Relaxed surfaces of Ba3Te2O7 (C2/c)

Miller indices refer to the conventional cell with roughly a = 12.0 Å, b = 9.1 Å, c = 19.4 Å, beta = 106.7°. A slab's termination, or an adsorbate's site, needn't be the most stable one. Unless it was free, the lattice is the bulk crystal's, which may come from another functional.

A (001) slab (12 Ba, 28 O and 8 Te atoms), relaxed in r2SCAN:
48
Lattice="7.5342 0 0 -2.1028 7.2348 0 0 0 33.4962" pbc="T T F"
O -1.762 7.194 8.089
Te 1.561 1.312 8.41
Te 4.503 5.17 8.633
O 3.413 3.652 9.038
O 2.771 0.48 9.587
O 0.574 2.271 9.694
Ba 5.35 1.716 9.754
O 5.893 4.605 9.766
O 3.567 6.266 9.844
Ba 1.044 4.97 9.896
Ba 2.075 1.78 12.009
O 4.559 2.225 12.036
Ba 4.326 4.749 12.119
O 1.805 4.32 12.175
O 2.85 0.287 14.348
Ba 5.382 1.543 14.37
O 0.514 1.876 14.359
O 5.852 4.258 14.411
Ba 1.038 4.83 14.488
O 3.689 6.048 14.589
O 2.912 2.922 15.283
Te 1.872 1.358 15.535
Te 4.837 5.108 15.735
O -1.442 6.386 16.252
O 5.318 1.311 17.244
Te 2.338 6.984 17.761
Te -0.436 3.09 17.961
O 0.776 4.526 18.213
O 3.561 6.144 18.907
Ba 3.131 3.258 19.008
O 3.341 0.487 19.086
O 0.441 1.931 19.137
O 5.798 3.731 19.149
Ba -1.238 6.512 19.126
O 2.428 3.852 21.321
Ba 2.136 6.393 21.378
Ba -0.087 3.403 21.487
O -0.353 5.912 21.46
Ba 3.264 3.303 23.6
O 3.663 0.623 23.731
O 3.804 6.087 23.652
Ba -1.062 6.53 23.742
O 0.803 2.099 23.803
O 6.005 3.708 23.909
O 1.337 5.21 24.459
Te 2.491 6.681 24.863
Te -0.393 2.779 25.086
O 6.183 1.229 25.407

A (110) slab (24 Ba, 56 O and 16 Te atoms), relaxed in r2SCAN with the first 48 atoms held:
96
Lattice="7.5342 0 0 -3.1926 18.9471 0 0 0 31.5659" pbc="T T F"
O 3.078 0.699 12.405
O 0.623 4.514 12.797
O 2.902 14.021 12.976
O 5.781 10.051 13.103
O 4.137 6.728 13.233
O -1.245 16.206 13.208
Te -0.392 3.062 13.409
Ba 3.346 4.375 13.351
Te 1.596 12.744 13.396
Ba -1.966 13.837 13.418
Ba -0.909 6.676 13.67
Ba 1.245 16.254 13.701
O 2.674 18.716 13.888
O 0.651 8.998 13.985
Ba -2.126 18.42 14.204
Ba 3.315 8.929 14.305
O 5.996 4.031 14.534
O 0.863 2.328 14.576
Te -0.716 10.062 14.689
O 0.724 13.694 14.75
Te 4.643 0.755 14.911
O 3.378 11.722 15.027
O 0.349 18.27 15.408
O 5.846 8.708 15.547
O 3.05 4.016 16.019
O -2.18 13.401 16.158
O 5.518 1.002 16.539
Te 4.253 11.969 16.655
O -2.555 17.977 16.816
Te 2.078 2.663 16.876
O 2.9 8.693 17.032
O 0.499 10.397 16.99
Ba 5.581 3.795 17.261
Ba 0.295 13.251 17.362
O 0.711 3.727 17.58
O 3.029 12.956 17.678
Ba 2.271 6.048 17.896
Ba 4.459 15.417 17.865
Ba 0.136 17.834 18.148
Ba 5.55 8.349 18.215
Te 1.754 9.662 18.157
Te 4.107 18.928 18.17
O 4.759 5.996 18.333
O -0.586 15.466 18.358
O 3.115 2.673 18.463
O 2.802 17.65 18.59
O 0.739 8.21 18.769
O -1.716 12.025 19.161
Te -1.975 13.729 8.958
O 4.497 15.261 8.991
O 5.483 5.275 9.176
O -0.311 14.536 9.214
Te 4.225 3.97 9.56
O 2.944 0.313 9.684
O 2.47 11.614 9.99
O 5.059 10.081 10.103
Ba 0.307 5.414 10.243
Ba 2.138 14.366 10.196
O 2.932 5.081 10.349
Ba -1.082 16.669 10.639
Ba 4.423 7.527 10.728
O 5.102 13.223 10.701
Te 2.017 1.251 10.975
Ba 5.397 0.011 11.062
O 4.953 3.24 11.116
Ba 0.118 9.936 11.136
Te 3.794 10.998 11.149
O -0.562 7.365 11.233
O 1.431 16.692 11.24
O 0.561 0.116 11.294
O 2.803 9.416 11.653
O 0.365 13.172 12.056
O -2.196 18.5 19.51
O 6.094 3.308 19.913
O 1.924 5.359 20.333
O 0.801 12.608 20.272
O 4.272 14.98 20.326
Te 5.102 1.726 20.417
Ba 1.244 2.789 20.43
O 3.944 9.485 20.45
Ba 3.5 12.713 20.504
Te -0.655 11.473 20.59
Ba 4.473 5.197 20.837
Ba -0.749 15.003 20.926
O 0.601 18.448 20.865
O 5.964 7.643 21.217
Ba 1.055 7.31 21.323
Ba 3.566 17.305 21.37
O 3.837 2.643 21.463
O 6.427 1.11 21.576
O -1.582 12.411 21.882
Te 4.672 8.754 22.006
O 3.413 7.45 22.39
O -1.52 17.136 22.352
O 1.207 16.41 22.575
Te 0.144 17.943 22.608

A (11-2) slab (24 Ba, 56 O and 16 Te atoms), relaxed in r2SCAN with the first 60 atoms held:
96
Lattice="7.5342 0 0 0.1361 21.7724 0 0 0 31.6625" pbc="T T F"
Ba 2.252 8.051 12.426
O 2.538 2.799 12.513
Ba 2.398 18.99 12.515
Te 1.315 4.215 12.64
Te 1.387 14.829 12.583
O 4.916 8.208 12.713
O 2.754 13.564 12.747
Te 6.356 17.558 12.82
Ba 5.273 2.783 12.946
Te 6.283 6.943 12.878
O 5.132 18.974 12.947
Ba 5.418 13.722 13.034
O 6.153 0.457 13.643
O 2.19 5.467 13.71
O 6.24 11.356 13.664
Ba 1.109 0.816 13.984
O 0.213 3.457 13.954
Ba 1.194 11.603 14.028
O 7.321 7.99 14.07
O 0.415 14.367 14.117
O 2.601 16.588 14.102
O 0.386 19.241 14.677
O 2.725 9.397 14.784
O 2.902 20.426 14.898
O 4.843 4.157 15.21
O 5.003 15.328 15.25
Ba 5.449 9.655 15.294
Ba 5.568 20.576 15.352
Te 3.856 16.797 15.465
Te 3.971 5.762 15.611
Te 1.596 19.735 16.051
Te 1.711 8.7 16.197
Ba 7.534 4.922 16.311
O 0.565 10.169 16.413
Ba 0.119 15.843 16.369
O 0.724 21.34 16.452
O 2.666 5.072 16.765
O 2.842 16.1 16.878
O 5.181 6.257 16.985
O 5.153 11.13 17.546
O 2.966 8.909 17.56
Ba 4.374 13.895 17.634
O 5.781 17.508 17.592
O 5.218 0.268 17.709
Ba 4.323 2.909 17.679
O 6.813 3.268 18.02
O 6.862 14.142 17.998
O 3.378 20.031 17.953
Ba 0.15 11.776 18.629
Ba 0.159 0.942 18.717
O 0.436 6.524 18.716
Te 6.746 7.94 18.843
Te 6.818 18.555 18.785
O 2.813 11.933 18.915
O 0.651 17.289 18.949
Te 4.253 21.283 19.022
O 2.893 0.926 19.149
Ba 3.17 6.508 19.148
Te 4.18 10.668 19.08
Ba 3.315 17.447 19.236
O 4.199 11.767 8.29
Te 5.588 12.718 9.045
O 7.197 0.59 9.11
O 7.055 11.549 9.16
Te 6.164 2.097 9.384
Ba 2.117 12.062 10.153
Ba 2.052 1.222 10.261
O 4.732 1.367 10.354
O 4.924 12.44 10.795
O 7.135 2.732 10.857
O 7.297 7.235 11.369
Ba 6.435 10.223 11.377
Ba 6.548 20.845 11.436
O 0.38 13.72 11.451
O 7.525 18.434 11.621
O 1.45 10.279 11.823
O 5.404 16.377 11.803
O 1.55 21.361 11.821
O 4.017 4.137 19.841
O 4.117 15.218 19.839
O 0.164 9.121 19.86
O 5.577 7.063 20.042
Ba 6.554 4.653 20.227
O 5.188 11.778 20.211
Ba 6.667 15.275 20.285
O 5.805 18.262 20.294
O 5.83 0.993 20.806
O 0.643 13.057 20.867
O 0.699 2.358 21.308
Ba 3.38 2.503 21.402
Ba 3.45 13.435 21.51
Te 6.802 1.628 22.278
O 6.047 13.948 22.503
O 5.769 3.135 22.553
Te 7.514 12.78 22.617
O 1.368 13.73 23.373

A (10-1) slab (24 Ba, 56 O and 16 Te atoms), relaxed in r2SCAN:
96
Lattice="9.0467 0 0 0 19.8044 0 0 0 28.0822" pbc="T T F"
Ba 4.433 3.344 8.161
Ba 0.09 13.246 8.161
O 1.95 3.74 9.038
O 2.573 13.642 9.038
O 6.744 4.025 9.051
O 6.826 13.927 9.051
O 4.547 1.535 9.626
Ba 8.962 8.905 9.621
O 9.023 11.438 9.626
Ba 4.608 18.807 9.621
O 8.647 6.167 9.759
O 4.923 16.069 9.759
Te 2.18 5.304 10.024
Te 6.867 5.64 9.984
Te 2.344 15.206 10.024
Te 6.703 15.542 9.984
O 4.047 4.973 10.215
O 0.476 14.875 10.215
O 2.238 9.255 10.638
O 6.566 9.375 10.573
O 2.285 19.158 10.638
O 7.004 19.277 10.573
Ba 6.477 2.17 11.238
Ba 7.093 12.072 11.238
Ba 2.613 2.026 11.299
Ba 1.911 11.928 11.299
O 1.761 4.679 11.742
O 6.956 4.899 11.714
O 2.762 14.581 11.742
O 6.614 14.801 11.714
O 4.248 7.968 12.313
Te 2.457 8.465 12.312
Te 6.668 8.659 12.289
O 0.275 17.87 12.313
Te 2.066 18.367 12.312
Te 6.902 18.561 12.289
O 8.583 8.798 12.351
O 4.987 18.7 12.351
O 4.546 2.562 12.851
O 9.024 12.464 12.851
Ba 4.463 5.164 13.002
Ba 0.06 15.067 13.002
O 7.216 0.346 13.243
O 6.354 10.249 13.243
O 2.041 0.164 13.305
O 2.483 10.066 13.305
Ba 8.955 5.401 13.581
Ba 4.616 15.303 13.581
Ba 4.616 0.642 14.501
Ba 8.955 10.545 14.501
O 6.354 5.697 14.839
O 2.483 5.88 14.777
O 7.216 15.599 14.839
O 2.041 15.782 14.777
Ba 0.06 0.879 15.08
Ba 4.463 10.781 15.08
O 9.024 3.481 15.231
O 4.546 13.384 15.231
O 8.583 7.148 15.731
O 4.987 17.05 15.731
Te 6.668 7.287 15.794
Te 2.457 7.481 15.771
O 4.248 7.977 15.769
Te 6.902 17.189 15.794
Te 2.066 17.383 15.771
O 0.275 17.88 15.769
O 2.762 1.365 16.34
O 1.761 11.267 16.34
O 6.614 1.144 16.369
O 6.956 11.047 16.369
Ba 7.093 3.874 16.844
Ba 1.911 4.018 16.783
Ba 6.477 13.776 16.844
Ba 2.613 13.92 16.783
O 2.238 6.69 17.444
O 2.285 16.593 17.444
O 6.566 6.571 17.51
O 7.004 16.473 17.51
O 0.476 1.07 17.867
O 4.047 10.973 17.867
Te 6.703 0.404 18.098
Te 2.344 0.74 18.058
Te 6.867 10.306 18.098
Te 2.18 10.642 18.058
O 8.647 9.779 18.323
O 4.923 19.681 18.323
O 9.023 4.508 18.456
Ba 8.962 7.041 18.461
O 4.547 14.41 18.456
Ba 4.608 16.943 18.461
O 6.826 2.019 19.032
O 2.573 2.304 19.045
O 6.744 11.921 19.032
O 1.95 12.206 19.045
Ba 0.09 2.7 19.921
Ba 4.433 12.602 19.921

A (20-3) slab (36 Ba, 84 O and 24 Te atoms), relaxed in r2SCAN:
144
Lattice="9.0467 0 0 4.5234 22.5457 0 0 0 35.3406" pbc="T T F"
Ba 4.468 4.038 8.236
O 2.018 4.582 8.997
O 6.805 4.813 8.982
Te 2.177 6.339 9.61
Te 7.026 6.572 9.572
O 8.863 6.829 9.626
O 4.094 6.169 9.783
O 4.531 2.511 10.04
Ba 4.601 16.848 10.649
Ba 4.594 0.037 10.658
O 1.906 6.022 11.446
O 6.815 6.229 11.409
O 7.085 17.452 11.419
O 11.34 17.731 11.361
O 6.979 0.698 11.492
Ba 2.568 3.325 11.522
Ba 6.451 3.461 11.477
O 9.442 19.987 11.522
O 2.272 0.576 11.589
Te 11.221 19.526 11.868
Te 6.85 19.212 11.982
O 4.984 18.939 12.241
Ba 4.398 6.699 12.518
O 4.495 15.458 12.515
O 4.496 4.23 12.924
Ba 8.971 7.114 12.894
Ba 4.442 13.005 13.137
Te 6.885 0.443 13.336
Te 2.068 0.243 13.413
O 4.974 0.597 13.38
O 4.8 22.318 13.565
O 11.131 19.234 13.728
O 7.211 2.22 13.85
O 2.402 8.07 13.847
O 7.26 19.038 13.806
O 4.116 10.398 13.918
Ba 11.614 16.464 13.923
O 2.041 2.042 13.964
O 6.276 7.892 14.019
O 11.099 13.682 13.964
Ba 6.436 16.34 14.011
O 6.755 13.588 14.055
Te 2.361 9.887 14.307
Te 6.753 9.636 14.489
O 8.579 9.211 14.712
Ba 4.579 19.792 14.912
Ba 4.578 2.851 15.022
O 9.068 5.82 14.978
Ba 9.119 3.292 15.44
O 4.501 17.238 15.38
Ba 9.123 20.199 15.38
Te 11.199 13.428 15.806
O 4.065 13.571 15.839
Te 6.982 13.257 15.876
O 8.765 12.741 15.981
O 2.452 9.657 16.169
O 6.357 9.557 16.317
O 10.884 15.208 16.326
O 2.609 4.083 16.441
Ba 7.207 6.756 16.446
Ba 1.867 6.862 16.372
O 7.04 15.062 16.415
O 6.676 4.018 16.456
O 11.769 20.832 16.55
O 6.501 21.034 16.473
O 0.292 0.866 17.002
Te 6.856 0.046 17.058
Te 2.058 0.273 17.05
O 9.503 22.331 17.127
Ba 9.003 10.25 17.383
O 9.066 18.778 17.449
Ba 4.442 15.82 17.469
O 9.066 7.704 17.891
Ba 4.442 10.661 17.872
Ba 9.003 16.232 17.958
O 9.503 4.151 18.214
O 4.815 3.07 18.338
Te 6.582 3.663 18.29
Te 2.333 3.89 18.283
O 2.722 5.65 18.791
O 6.501 5.448 18.868
O 7.04 11.419 18.926
Ba 7.207 19.726 18.895
O 11.655 22.398 18.899
O 6.676 22.464 18.885
O 10.884 11.274 19.014
O 6.357 16.925 19.024
Ba 10.914 19.62 18.968
O 11.499 16.825 19.172
O 8.765 13.741 19.359
O 4.065 12.911 19.502
Te 11.199 13.054 19.535
Te 6.982 13.224 19.465
Ba 4.596 0.644 19.901
Ba 9.123 6.283 19.961
O 4.501 9.244 19.96
Ba 9.102 1.085 20.319
Ba 4.579 6.69 20.428
O 9.068 20.662 20.362
O 8.579 17.27 20.628
Te 6.753 16.846 20.851
Te 11.407 16.595 21.034
Ba 6.436 10.142 21.329
O 6.755 12.893 21.286
O 6.276 18.59 21.321
O 6.564 1.894 21.377
Ba 2.567 10.017 21.418
O 11.099 12.8 21.377
O 4.116 16.084 21.423
O 2.688 1.716 21.491
O 7.26 7.444 21.535
O 11.449 18.412 21.493
O 2.085 7.248 21.613
O 4.8 4.164 21.776
Te 6.592 3.693 21.927
O 9.497 3.339 21.96
Te 2.362 3.493 22.005
Ba 4.442 13.477 22.203
Ba 8.971 19.368 22.447
O 4.496 22.252 22.417
O 4.495 11.024 22.825
Ba 4.398 19.783 22.822
O 4.984 7.543 23.099
Te 6.85 7.27 23.359
Te 2.174 6.956 23.473
Ba 7.091 0.611 23.818
O 2.455 3.239 23.849
O 6.796 3.36 23.752
O 9.442 6.495 23.819
Ba 1.927 0.475 23.863
O 7.085 9.029 23.921
O 6.815 20.253 23.932
O 10.953 20.46 23.894
O 2.293 8.751 23.979
Ba 9.118 3.9 24.682
Ba 4.601 9.634 24.692
O 9.054 1.425 25.3
O 4.094 20.313 25.558
O 8.863 19.653 25.715
Te 11.224 20.143 25.731
Te 7.026 19.909 25.769
O 11.065 21.9 26.343
O 6.805 21.669 26.358
Ba 13.515 22.444 27.105

A (20-3) slab (60 Ba, 140 O and 40 Te atoms), relaxed in r2SCAN:
240
Lattice="9.0467 0 0 4.5234 22.5457 0 0 0 45.3166" pbc="T T F"
Ba 4.467 4.061 8.231
O 2.014 4.603 8.99
O 6.807 4.833 8.976
Te 2.176 6.359 9.604
Te 7.026 6.592 9.566
O 8.863 6.848 9.626
O 4.093 6.186 9.775
O 4.528 2.534 10.035
Ba 4.593 0.056 10.648
Ba 4.604 16.86 10.641
O 1.907 6.041 11.441
O 6.81 6.249 11.402
O 7.089 17.461 11.413
O 11.343 17.746 11.351
O 6.977 0.718 11.478
Ba 2.565 3.343 11.517
Ba 6.447 3.481 11.472
O 9.448 20.008 11.513
O 2.272 0.595 11.577
Te 11.227 19.543 11.858
Te 6.853 19.222 11.972
O 4.986 18.952 12.228
Ba 4.395 6.717 12.514
O 4.502 15.465 12.507
O 4.494 4.248 12.922
Ba 8.97 7.127 12.887
Ba 4.445 13.01 13.132
Te 6.885 0.459 13.322
Te 2.068 0.256 13.402
O 4.973 0.611 13.37
O 4.8 22.33 13.55
O 11.138 19.251 13.719
O 7.209 2.235 13.838
O 2.401 8.082 13.849
O 7.261 19.051 13.797
O 4.117 10.408 13.929
Ba 11.62 16.48 13.911
O 2.039 2.054 13.956
O 6.277 7.903 14.019
O 11.11 13.681 13.957
Ba 6.444 16.344 14
O 6.75 13.584 14.062
Te 2.359 9.899 14.313
Te 6.76 9.647 14.488
O 8.585 9.225 14.702
Ba 4.584 19.817 14.904
Ba 4.573 2.861 15.016
O 9.056 5.824 14.968
Ba 9.11 3.296 15.437
O 4.514 17.256 15.358
Ba 9.12 20.24 15.361
Te 11.198 13.441 15.802
Te 6.964 13.25 15.885
O 4.063 13.578 15.86
O 8.748 12.743 16.004
O 2.448 9.665 16.175
O 6.372 9.567 16.317
O 10.878 15.224 16.297
O 2.6 4.075 16.44
Ba 7.193 6.745 16.436
Ba 1.857 6.864 16.363
O 7.015 15.054 16.422
O 6.66 4.002 16.471
O 11.775 20.887 16.528
O 6.503 21.074 16.464
O 0.289 0.893 16.999
Te 6.851 0.093 17.055
Te 2.058 0.309 17.053
O 9.501 22.358 17.13
Ba 8.996 10.254 17.391
O 9.051 18.827 17.421
Ba 4.461 15.873 17.453
O 9.048 7.706 17.862
Ba 4.459 10.657 17.865
Ba 8.986 16.282 17.9
O 9.495 4.174 18.22
Te 6.589 3.646 18.308
Te 2.322 3.896 18.283
O 4.818 3.071 18.397
O 2.725 5.656 18.771
O 6.524 5.43 18.882
O 6.44 17.004 18.935
Ba 10.918 19.672 18.929
Ba 7.202 19.762 18.885
O 11.651 22.438 18.897
O 6.677 22.496 18.888
O 10.851 11.303 19.018
O 7.073 11.487 18.959
O 11.439 16.938 18.967
Te 6.998 13.272 19.535
O 8.768 13.852 19.453
O 4.078 12.752 19.643
Te 11.256 13.053 19.55
Ba 4.601 0.619 19.945
Ba 9.098 6.327 19.94
O 4.53 9.25 19.927
Ba 9.097 1.027 20.372
Ba 4.59 6.711 20.384
O 9.075 20.62 20.373
O 8.597 17.121 20.697
Te 11.508 16.581 20.805
Te 6.726 16.819 20.778
O 4.233 16.012 20.904
O 6.316 18.572 21.284
O 6.529 1.921 21.437
O 7.126 7.418 21.43
Ba 2.661 10.091 21.427
Ba 6.38 10.185 21.382
O 10.965 12.85 21.39
O 6.915 12.921 21.374
O 11.572 18.362 21.386
O 2.733 1.714 21.534
O 2.132 7.352 21.458
O 4.814 4.266 21.917
Te 2.318 3.465 22.043
Te 6.588 3.703 22.02
O 9.495 3.162 22.123
Ba 4.457 13.576 22.438
Ba 9.003 19.256 22.446
O 4.505 22.209 22.444
O 4.505 11.033 22.873
Ba 9.003 13.985 22.87
Ba 4.457 19.665 22.878
O 4.972 7.534 23.193
Te 2.064 6.993 23.297
Te 6.841 7.231 23.274
O 9.337 6.43 23.4
O 7.256 8.981 23.783
Ba 1.856 0.51 23.935
Ba 7.185 0.604 23.889
O 2.602 3.278 23.887
O 6.656 3.344 23.859
O 2.006 8.774 23.88
O 11.572 14.879 23.931
O 6.915 20.321 23.942
O 10.965 20.392 23.926
O 6.316 14.67 24.033
O 4.233 17.23 24.413
Te 6.726 16.422 24.539
Te 11.508 16.661 24.512
O 8.597 16.121 24.62
Ba 9.113 3.985 24.933
Ba 4.574 9.668 24.945
O 9.075 12.621 24.944
O 9.053 1.446 25.389
Ba 4.575 4.369 25.377
Ba 9.124 10.076 25.372
O 13.125 20.489 25.674
Te 6.998 19.97 25.781
Te 11.256 20.189 25.766
O 8.768 19.389 25.864
O 11.439 16.303 26.35
O 10.851 21.938 26.299
O 2.001 5.265 26.434
O 6.677 10.745 26.429
O 2.604 10.804 26.42
Ba 7.202 13.479 26.432
Ba 10.918 13.569 26.387
O 6.44 16.238 26.381
O 7.073 21.754 26.357
O 7.248 5.04 26.546
O 9.342 7.625 26.92
Te 6.846 6.8 27.033
Te 2.066 7.05 27.009
O 4.972 6.522 27.097
Ba 8.986 16.96 27.416
Ba 8.982 0.039 27.452
O 4.525 2.989 27.454
Ba 4.473 0.442 27.925
O 9.051 14.414 27.895
Ba 4.461 17.369 27.864
O 9.501 10.884 28.187
O 4.812 9.803 28.318
Te 6.582 10.387 28.264
Te 2.328 10.602 28.262
O 2.136 6.694 28.846
O 2.729 12.355 28.788
Ba 2.67 3.951 28.881
O 7.124 6.621 28.877
O 6.503 12.167 28.853
O 7.015 18.187 28.895
O 1.848 1.129 28.999
Ba 6.38 3.831 28.953
O 10.878 18.018 29.019
O 6.971 1.031 29.141
O 8.748 20.498 29.312
Te 6.964 19.991 29.432
O 4.063 19.663 29.457
Te 11.198 19.8 29.515
Ba 4.587 7.4 29.879
Ba 9.12 13.001 29.956
O 4.514 15.986 29.958
O 4.533 4.872 30.348
Ba 9.096 7.835 30.3
Ba 4.584 13.425 30.412
O 4.062 1.471 30.615
Te 2.236 1.049 30.829
Te 6.883 0.797 31.003
O 1.754 2.792 31.297
Ba 6.444 16.898 31.317
O 6.75 19.657 31.254
O 8.641 0.287 31.387
O 6.562 8.642 31.361
Ba 11.62 16.761 31.406
O 11.11 19.561 31.36
O 6.924 2.613 31.468
O 2.685 8.46 31.478
O 7.261 14.19 31.52
O 11.138 13.99 31.598
O 4.8 10.911 31.767
O 9.496 10.085 31.947
Te 6.592 10.44 31.915
Te 2.361 10.237 31.995
Ba 4.445 20.231 32.185
Ba 4.446 3.569 32.43
O 9.017 6.448 32.394
Ba 8.919 3.978 32.802
O 4.502 17.777 32.809
O 4.986 14.289 33.089
Te 6.853 14.019 33.344
Te 11.227 13.699 33.458
O 6.795 10.101 33.739
Ba 1.924 7.215 33.845
Ba 7.089 7.353 33.8
O 2.454 9.978 33.838
O 9.448 13.234 33.803
O 2.287 4.446 33.915
O 6.43 4.655 33.876
O 7.089 15.78 33.904
O 11.343 15.495 33.966
Ba 9.116 10.64 34.669
Ba 4.604 16.381 34.675
O 9.052 8.162 35.281
O 8.616 4.509 35.542
O 4.339 3.847 35.69
Te 6.7 4.337 35.713
Te 2.503 4.103 35.751
O 2.284 5.862 36.341
O 6.537 6.092 36.326
Ba 8.99 6.635 37.086

A (11-1) slab (24 Ba, 56 O and 16 Te atoms), relaxed in r2SCAN with the first 68 atoms held:
96
Lattice="7.5342 0 0 2.2388 19.0833 0 0 0 33.719" pbc="T T F"
Te 9.288 16.504 12.249
O 1.948 3.15 12.291
O 5.818 19.071 12.298
Ba 1.067 5.576 12.388
O 3.05 10.468 12.375
Te 4.643 7.029 12.564
Ba 4.437 3.378 12.73
Ba 5.55 15.307 12.793
O 6.095 1.036 12.892
Ba 1.226 1.031 13.37
Ba 2.271 13.054 13.357
O 8.274 15.385 13.359
O 3.542 5.886 13.56
Ba 5.581 10.727 13.609
Te 2.078 9.532 13.676
Te 4.789 0.008 13.758
O 4.759 13.169 13.782
O 8.245 10.782 13.931
O 5.518 7.866 13.983
O 3.678 16.484 14.491
O 3.917 1.396 14.659
O 8.172 6.14 14.976
O 3.115 10.135 15.144
O 6.083 15.837 15.704
O 8.809 18.753 15.652
Te 7.3 7.527 15.877
O 2.034 13.45 15.853
Ba 8.746 15.892 16.026
Te 4.716 17.087 15.96
O 1.013 1.65 16.075
Ba 3.328 6.505 16.265
O 6.054 11.234 16.276
Ba 4.522 13.565 16.278
O 5.994 6.499 16.743
Ba 8.778 11.312 16.842
Ba 7.652 4.157 16.905
Te 7.445 0.506 17.071
Ba 3.488 1.96 17.247
O 2.607 4.386 17.344
O 0.976 7.548 17.337
O 3.743 16.151 17.26
Te 5.04 10.115 17.386
O 6.222 1.804 17.651
O 5.93 18.256 17.968
O 3.894 11.434 18.067
O 8.331 16.692 18.644
O 6.295 9.87 18.743
O 3.764 7.239 19.06
Te 7.185 18.011 19.325
O 1.476 1.494 19.374
O 7.379 4.657 19.367
Ba 6.498 7.083 19.464
O 8.482 11.975 19.451
Te 2.541 8.536 19.641
Ba 2.334 4.886 19.806
Ba 3.447 16.814 19.87
O 3.992 2.544 19.968
Ba 6.658 2.538 20.446
Ba 7.702 14.561 20.433
O 6.171 16.892 20.435
O 1.439 7.393 20.636
Ba 3.478 12.234 20.685
Te 2.686 1.515 20.834
Te 7.509 11.04 20.752
O 2.656 14.676 20.858
O 6.142 12.29 21.007
O 3.416 9.373 21.059
O 9.109 17.991 21.568
O 2.983 4.803 8.088
O 0.171 0.726 8.529
Te 1.994 6.162 8.85
O 2.918 0.182 9.094
Te 3.476 18.448 9.227
Ba 5.402 4.821 9.304
O 8.08 5.188 9.54
Ba 2.083 2.606 9.739
Ba 5.355 0.255 10.175
O 4.635 2.877 10.296
O 2.971 6.269 10.447
O 8.023 16.694 10.895
O 3.015 18.892 10.981
O 2.99 15.201 11.702
O 5.877 5.744 11.96
O 1.743 2.801 21.761
O 8.521 11.73 22.179
O 3.979 17.41 22.914
O 7.426 14.945 22.955
Ba 6.641 17.117 23.137
Te 2.496 18.526 23.124
O 3.988 12.694 23.217
Ba 2.473 14.914 23.426
Ba 6.787 12.699 23.984
O 9.017 17.566 24.324
Te 3.291 11.753 24.709
O 1.856 12.921 25.048
O 4.696 12.281 25.777
